Relaxed structures: I-42d CuInTe2(110) on P3221 SiO2(01-11)

2 cells of CuInTe2(110) on 3 of SiO2(01-11), with [1-11] along [1-213]; the film is strained by −3.8% and −4.6% in the plane and +3.9% along its normal. The learned potential PET-MAD placed the film on the substrate, for up to three pairs of terminations. DFT then relaxed up to 6 Å on each side of the interface, with the rest of the substrate held and the rest of the film rigid, and the same atoms of each slab alone.

The strained slab of I-42d CuInTe2(110) alone (22 Cu, 22 In and 44 Te atoms), relaxed in r2SCAN+rVV10:
88
Lattice="-2.437 6.8404 0 -12.185 -6.8404 0 0 0 38.4" pbc="T T F"
Te -13.478 -1.715 7.448
Te -6.169 -1.715 7.448
Te -10.807 1.912 7.616
Te -3.497 1.912 7.616
In -11.253 -0.669 8.485
In -3.942 -0.669 8.484
Cu -8.663 2.885 8.493
Cu -1.353 2.885 8.493
Cu -14.105 -0.944 9.805
Cu -6.794 -0.943 9.806
Te -11.992 -5.206 9.976
Te -7.118 1.635 9.976
In -9.411 -4.17 10.087
In -4.537 2.67 10.087
Te -9.326 -1.425 10.313
Te -4.452 5.416 10.312
Te -13.101 -1.535 12.15
Te -5.79 -1.534 12.15
In -13.072 -4.297 12.377
Cu -10.673 -0.834 12.385
Cu -3.361 -0.834 12.385
In -8.199 2.544 12.378
Te -10.823 1.687 12.514
Te -3.512 1.687 12.514
Te -9.581 -1.75 14.48
Te -4.707 5.09 14.48
Cu -9.427 -4.262 14.637
In -14.282 -0.85 14.641
In -6.971 -0.85 14.641
Cu -4.553 2.578 14.637
Te -11.853 -4.931 14.796
Te -6.979 1.909 14.796
Te -10.638 1.908 16.764
Te -3.326 1.908 16.764
Cu -13.086 -4.261 16.917
In -10.623 -0.852 16.918
In -3.312 -0.852 16.918
Cu -8.212 2.579 16.917
Te -13.234 -1.75 17.077
Te -5.923 -1.75 17.077
Te -12.018 -5.17 19.041
Te -7.144 1.67 19.041
In -9.408 -4.27 19.202
Cu -14.301 -0.842 19.198
Cu -6.99 -0.842 19.198
In -4.534 2.57 19.202
Te -9.416 -1.511 19.357
Te -4.542 5.33 19.357
Te -13.075 -1.512 21.325
Te -5.764 -1.512 21.325
In -13.06 -4.272 21.479
Cu -10.649 -0.841 21.478
Cu -3.338 -0.841 21.478
In -8.186 2.568 21.479
Te -10.797 1.67 21.638
Te -3.486 1.67 21.638
Te -9.581 -1.75 23.602
Te -4.707 5.09 23.602
Cu -9.427 -4.262 23.759
In -14.282 -0.85 23.763
In -6.971 -0.85 23.763
Cu -4.553 2.578 23.759
Te -11.853 -4.931 23.918
Te -6.979 1.909 23.918
Te -10.638 1.908 25.886
Te -3.326 1.908 25.886
Cu -13.083 -4.24 26.021
In -10.592 -0.847 26.023
In -3.281 -0.847 26.023
Cu -8.209 2.601 26.021
Te -13.218 -1.717 26.24
Te -5.907 -1.717 26.24
Te -12.047 -5.284 28.091
Te -7.173 1.556 28.091
In -9.486 -4.309 28.305
In -4.612 2.532 28.305
Te -9.355 -1.534 28.415
Te -4.481 5.307 28.415
Cu -14.116 -1.007 28.585
Cu -6.805 -1.007 28.585
Cu -11.068 -0.507 29.904
Cu -3.757 -0.507 29.904
In -8.586 3.133 29.866
In -1.275 3.133 29.866
Te -10.853 1.848 30.787
Te -3.542 1.848 30.787
Te -13.18 -1.277 30.961
Te -5.869 -1.277 30.961
